Relaxed structures from a DFT study of CH3N(CH)CH adsorbed on Ir(111)

They can include metastable forms and reference structures, such as a clean host or a free molecule. Learned potentials proposed many of the starting structures, and made any amorphous part.

A slab (C3H5Ir96N), relaxed in rev-vdW-DF2 with the first 64 atoms held:
105
Lattice="10.9144 0 0 -5.4572 9.4522 0 0 0 30" pbc="T T F"
Ir 1.364 0.788 6
Ir 4.093 0.788 6
Ir 6.822 0.788 6
Ir 9.55 0.788 6
Ir 0 3.151 6
Ir 2.729 3.151 6
Ir 5.457 3.151 6
Ir 8.186 3.151 6
Ir -1.364 5.514 6
Ir 1.364 5.514 6
Ir 4.093 5.514 6
Ir 6.822 5.514 6
Ir -2.729 7.877 6
Ir 0 7.877 6
Ir 2.729 7.877 6
Ir 5.457 7.877 6
Ir 0 0 8.228
Ir 2.729 0 8.228
Ir 5.457 0 8.228
Ir 8.186 0 8.228
Ir -1.364 2.363 8.228
Ir 1.364 2.363 8.228
Ir 4.093 2.363 8.228
Ir 6.822 2.363 8.228
Ir -2.729 4.726 8.228
Ir 0 4.726 8.228
Ir 2.729 4.726 8.228
Ir 5.457 4.726 8.228
Ir -4.093 7.089 8.228
Ir -1.364 7.089 8.228
Ir 1.364 7.089 8.228
Ir 4.093 7.089 8.228
Ir 0 1.575 10.456
Ir 2.729 1.575 10.456
Ir 5.457 1.575 10.456
Ir 8.186 1.575 10.456
Ir -1.364 3.938 10.456
Ir 1.364 3.938 10.456
Ir 4.093 3.938 10.456
Ir 6.822 3.938 10.456
Ir -2.729 6.301 10.456
Ir 0 6.301 10.456
Ir 2.729 6.301 10.456
Ir 5.457 6.301 10.456
Ir -4.093 8.665 10.456
Ir -1.364 8.665 10.456
Ir 1.364 8.665 10.456
Ir 4.093 8.665 10.456
Ir 1.364 0.788 12.684
Ir 4.093 0.788 12.684
Ir 6.822 0.788 12.684
Ir 9.55 0.788 12.684
Ir 0 3.151 12.684
Ir 2.729 3.151 12.684
Ir 5.457 3.151 12.684
Ir 8.186 3.151 12.684
Ir -1.364 5.514 12.684
Ir 1.364 5.514 12.684
Ir 4.093 5.514 12.684
Ir 6.822 5.514 12.684
Ir -2.729 7.877 12.684
Ir 0 7.877 12.684
Ir 2.729 7.877 12.684
Ir 5.457 7.877 12.684
Ir 5.462 0.002 14.93
Ir 1.376 2.348 14.902
Ir 6.817 2.35 14.908
Ir 9.545 2.346 14.9
Ir 4.104 2.353 14.904
Ir -2.724 4.718 14.901
Ir 0.003 4.723 14.889
Ir 2.732 4.72 14.905
Ir 5.463 4.716 14.894
Ir -4.082 7.088 14.898
Ir -1.353 7.097 14.905
Ir 1.367 7.097 14.9
Ir 4.093 7.088 14.898
Ir 2.716 9.445 14.902
Ir 5.459 9.442 14.91
Ir -2.709 9.451 14.904
Ir 0.015 6.226 17.049
Ir 0.01 1.561 17.082
Ir 2.724 1.562 17.079
Ir 8.215 1.56 17.078
Ir -1.351 3.912 17.079
Ir 1.374 3.913 17.079
Ir 4.095 3.957 17.071
Ir 6.845 3.953 17.074
Ir -2.724 6.288 17.084
Ir 2.748 6.285 17.085
Ir 5.472 6.298 17.08
Ir -4.065 8.646 17.081
Ir 4.092 8.65 17.084
Ir 5.463 1.633 17.216
Ir -1.343 8.631 17.204
Ir 1.372 8.629 17.204
C 0.02 8.567 18.801
C 5.476 1.459 19.152
H 0.019 7.651 19.408
N 5.477 0.248 19.686
H 5.479 2.29 19.868
C 0.024 9.449 21.126
H -0.876 8.881 21.404
H 0.917 8.867 21.395
H 5.491 0.953 21.66

A slab (C3H5Ir96N), relaxed in rev-vdW-DF2 with the first 64 atoms held:
105
Lattice="10.9144 0 0 -5.4572 9.4522 0 0 0 30" pbc="T T F"
Ir 1.364 0.788 6
Ir 4.093 0.788 6
Ir 6.822 0.788 6
Ir 9.55 0.788 6
Ir 0 3.151 6
Ir 2.729 3.151 6
Ir 5.457 3.151 6
Ir 8.186 3.151 6
Ir -1.364 5.514 6
Ir 1.364 5.514 6
Ir 4.093 5.514 6
Ir 6.822 5.514 6
Ir -2.729 7.877 6
Ir 0 7.877 6
Ir 2.729 7.877 6
Ir 5.457 7.877 6
Ir 0 0 8.228
Ir 2.729 0 8.228
Ir 5.457 0 8.228
Ir 8.186 0 8.228
Ir -1.364 2.363 8.228
Ir 1.364 2.363 8.228
Ir 4.093 2.363 8.228
Ir 6.822 2.363 8.228
Ir -2.729 4.726 8.228
Ir 0 4.726 8.228
Ir 2.729 4.726 8.228
Ir 5.457 4.726 8.228
Ir -4.093 7.089 8.228
Ir -1.364 7.089 8.228
Ir 1.364 7.089 8.228
Ir 4.093 7.089 8.228
Ir 0 1.575 10.456
Ir 2.729 1.575 10.456
Ir 5.457 1.575 10.456
Ir 8.186 1.575 10.456
Ir -1.364 3.938 10.456
Ir 1.364 3.938 10.456
Ir 4.093 3.938 10.456
Ir 6.822 3.938 10.456
Ir -2.729 6.301 10.456
Ir 0 6.301 10.456
Ir 2.729 6.301 10.456
Ir 5.457 6.301 10.456
Ir -4.093 8.665 10.456
Ir -1.364 8.665 10.456
Ir 1.364 8.665 10.456
Ir 4.093 8.665 10.456
Ir 1.364 0.788 12.684
Ir 4.093 0.788 12.684
Ir 6.822 0.788 12.684
Ir 9.55 0.788 12.684
Ir 0 3.151 12.684
Ir 2.729 3.151 12.684
Ir 5.457 3.151 12.684
Ir 8.186 3.151 12.684
Ir -1.364 5.514 12.684
Ir 1.364 5.514 12.684
Ir 4.093 5.514 12.684
Ir 6.822 5.514 12.684
Ir -2.729 7.877 12.684
Ir 0 7.877 12.684
Ir 2.729 7.877 12.684
Ir 5.457 7.877 12.684
Ir 5.456 0.001 14.931
Ir 8.183 0 14.896
Ir 4.12 2.343 14.916
Ir 6.814 2.349 14.918
Ir 1.383 2.352 14.902
Ir 9.548 2.359 14.898
Ir -2.722 4.722 14.899
Ir 0.002 4.729 14.898
Ir 2.737 4.717 14.9
Ir 5.464 4.715 14.897
Ir -4.08 7.088 14.897
Ir -1.356 7.103 14.918
Ir 1.363 7.092 14.896
Ir 4.1 7.085 14.896
Ir -5.446 9.449 14.9
Ir -2.698 9.439 14.916
Ir 0.012 1.57 17.079
Ir 2.704 1.589 17.071
Ir 8.225 1.569 17.079
Ir -1.349 3.929 17.079
Ir 1.375 3.93 17.079
Ir 6.842 3.948 17.08
Ir 4.103 3.951 17.081
Ir -2.727 6.279 17.08
Ir 0.026 6.271 17.079
Ir 2.747 6.29 17.08
Ir 5.473 6.292 17.08
Ir -4.099 8.65 17.081
Ir 1.428 8.627 17.07
Ir 4.112 8.654 17.08
Ir 5.467 1.585 17.255
Ir -1.368 8.65 17.254
C 5.466 1.368 19.156
C -1.18 8.757 19.157
N 4.9 0.319 19.831
H 5.934 2.093 19.834
H -1.574 7.986 19.832
C 5.04 0.248 21.297
H 0.559 9.268 21.56
H 4.958 1.256 21.719
H -1.217 9.072 21.705

A slab (C3H5Ir96N), relaxed in rev-vdW-DF2 with the first 64 atoms held:
105
Lattice="10.9144 0 0 -5.4572 9.4522 0 0 0 30" pbc="T T F"
Ir 1.364 0.788 6
Ir 4.093 0.788 6
Ir 6.822 0.788 6
Ir 9.55 0.788 6
Ir 0 3.151 6
Ir 2.729 3.151 6
Ir 5.457 3.151 6
Ir 8.186 3.151 6
Ir -1.364 5.514 6
Ir 1.364 5.514 6
Ir 4.093 5.514 6
Ir 6.822 5.514 6
Ir -2.729 7.877 6
Ir 0 7.877 6
Ir 2.729 7.877 6
Ir 5.457 7.877 6
Ir 0 0 8.228
Ir 2.729 0 8.228
Ir 5.457 0 8.228
Ir 8.186 0 8.228
Ir -1.364 2.363 8.228
Ir 1.364 2.363 8.228
Ir 4.093 2.363 8.228
Ir 6.822 2.363 8.228
Ir -2.729 4.726 8.228
Ir 0 4.726 8.228
Ir 2.729 4.726 8.228
Ir 5.457 4.726 8.228
Ir -4.093 7.089 8.228
Ir -1.364 7.089 8.228
Ir 1.364 7.089 8.228
Ir 4.093 7.089 8.228
Ir 0 1.575 10.456
Ir 2.729 1.575 10.456
Ir 5.457 1.575 10.456
Ir 8.186 1.575 10.456
Ir -1.364 3.938 10.456
Ir 1.364 3.938 10.456
Ir 4.093 3.938 10.456
Ir 6.822 3.938 10.456
Ir -2.729 6.301 10.456
Ir 0 6.301 10.456
Ir 2.729 6.301 10.456
Ir 5.457 6.301 10.456
Ir -4.093 8.665 10.456
Ir -1.364 8.665 10.456
Ir 1.364 8.665 10.456
Ir 4.093 8.665 10.456
Ir 1.364 0.788 12.684
Ir 4.093 0.788 12.684
Ir 6.822 0.788 12.684
Ir 9.55 0.788 12.684
Ir 0 3.151 12.684
Ir 2.729 3.151 12.684
Ir 5.457 3.151 12.684
Ir 8.186 3.151 12.684
Ir -1.364 5.514 12.684
Ir 1.364 5.514 12.684
Ir 4.093 5.514 12.684
Ir 6.822 5.514 12.684
Ir -2.729 7.877 12.684
Ir 0 7.877 12.684
Ir 2.729 7.877 12.684
Ir 5.457 7.877 12.684
Ir 5.453 0 14.892
Ir 8.19 0.005 14.902
Ir 1.366 2.351 14.895
Ir 4.094 2.363 14.91
Ir 6.821 2.375 14.894
Ir 9.55 2.36 14.902
Ir 0.003 4.722 14.898
Ir 2.738 4.729 14.896
Ir 5.47 4.73 14.914
Ir 8.182 4.728 14.905
Ir -1.376 7.079 14.916
Ir 1.365 7.094 14.897
Ir 4.105 7.084 14.909
Ir 6.815 7.082 14.899
Ir -2.733 9.438 14.902
Ir 5.467 9.434 14.91
Ir 2.721 1.544 17.082
Ir 0.007 1.568 17.085
Ir 5.46 1.579 17.075
Ir 8.172 1.596 17.079
Ir -1.322 3.907 17.084
Ir 1.375 3.922 17.077
Ir 4.057 3.912 17.08
Ir -2.627 6.283 17.103
Ir 0.038 6.3 17.078
Ir 2.708 6.297 17.085
Ir -1.333 8.672 17.076
Ir 1.365 8.673 17.078
Ir 4.06 8.684 17.07
Ir 6.852 3.941 17.194
Ir -4.072 8.654 17.196
Ir 5.357 6.305 17.302
C 6.407 5.181 18.738
C 6.412 7.405 18.741
N -3.556 6.293 19.016
H 5.9 4.817 19.645
H 5.903 7.764 19.649
H -2.149 5.387 20.272
C -2.773 6.29 20.255
H -2.131 7.181 20.267
H -3.453 6.298 21.123

A slab (C3H5Ir96N), relaxed in rev-vdW-DF2 with the first 64 atoms held:
105
Lattice="10.9144 0 0 -5.4572 9.4522 0 0 0 30" pbc="T T F"
Ir 1.364 0.788 6
Ir 4.093 0.788 6
Ir 6.822 0.788 6
Ir 9.55 0.788 6
Ir 0 3.151 6
Ir 2.729 3.151 6
Ir 5.457 3.151 6
Ir 8.186 3.151 6
Ir -1.364 5.514 6
Ir 1.364 5.514 6
Ir 4.093 5.514 6
Ir 6.822 5.514 6
Ir -2.729 7.877 6
Ir 0 7.877 6
Ir 2.729 7.877 6
Ir 5.457 7.877 6
Ir 0 0 8.228
Ir 2.729 0 8.228
Ir 5.457 0 8.228
Ir 8.186 0 8.228
Ir -1.364 2.363 8.228
Ir 1.364 2.363 8.228
Ir 4.093 2.363 8.228
Ir 6.822 2.363 8.228
Ir -2.729 4.726 8.228
Ir 0 4.726 8.228
Ir 2.729 4.726 8.228
Ir 5.457 4.726 8.228
Ir -4.093 7.089 8.228
Ir -1.364 7.089 8.228
Ir 1.364 7.089 8.228
Ir 4.093 7.089 8.228
Ir 0 1.575 10.456
Ir 2.729 1.575 10.456
Ir 5.457 1.575 10.456
Ir 8.186 1.575 10.456
Ir -1.364 3.938 10.456
Ir 1.364 3.938 10.456
Ir 4.093 3.938 10.456
Ir 6.822 3.938 10.456
Ir -2.729 6.301 10.456
Ir 0 6.301 10.456
Ir 2.729 6.301 10.456
Ir 5.457 6.301 10.456
Ir -4.093 8.665 10.456
Ir -1.364 8.665 10.456
Ir 1.364 8.665 10.456
Ir 4.093 8.665 10.456
Ir 1.364 0.788 12.684
Ir 4.093 0.788 12.684
Ir 6.822 0.788 12.684
Ir 9.55 0.788 12.684
Ir 0 3.151 12.684
Ir 2.729 3.151 12.684
Ir 5.457 3.151 12.684
Ir 8.186 3.151 12.684
Ir -1.364 5.514 12.684
Ir 1.364 5.514 12.684
Ir 4.093 5.514 12.684
Ir 6.822 5.514 12.684
Ir -2.729 7.877 12.684
Ir 0 7.877 12.684
Ir 2.729 7.877 12.684
Ir 5.457 7.877 12.684
Ir 0.003 0.008 14.9
Ir 5.468 -0.001 14.898
Ir 8.197 0.008 14.905
Ir -1.36 2.365 14.93
Ir 1.351 2.356 14.902
Ir 4.095 2.353 14.91
Ir 6.841 2.362 14.904
Ir -2.717 4.716 14.904
Ir -0.005 4.713 14.908
Ir 2.723 4.709 14.9
Ir 5.468 4.711 14.902
Ir -4.09 7.083 14.905
Ir -1.359 7.08 14.894
Ir 1.368 7.082 14.901
Ir 4.096 7.086 14.889
Ir -2.728 9.451 14.898
Ir 4.108 8.589 17.049
Ir 2.728 1.561 17.084
Ir 5.485 1.557 17.081
Ir 1.394 3.924 17.078
Ir 4.104 3.925 17.082
Ir 6.817 3.926 17.079
Ir -2.727 6.32 17.071
Ir 0.024 6.316 17.074
Ir 2.742 6.275 17.079
Ir 5.467 6.276 17.079
Ir -4.074 8.649 17.085
Ir -1.35 8.661 17.08
Ir 1.369 8.651 17.084
Ir 0.008 1.54 17.204
Ir 8.207 1.542 17.204
Ir -1.358 3.996 17.217
C 9.57 1.478 18.801
C -1.347 3.822 19.152
H 9.57 0.562 19.408
N -1.346 2.611 19.685
H -1.343 4.652 19.868
C -1.343 2.36 21.126
H -0.444 1.788 21.398
H 8.678 1.782 21.401
H -1.344 3.316 21.661
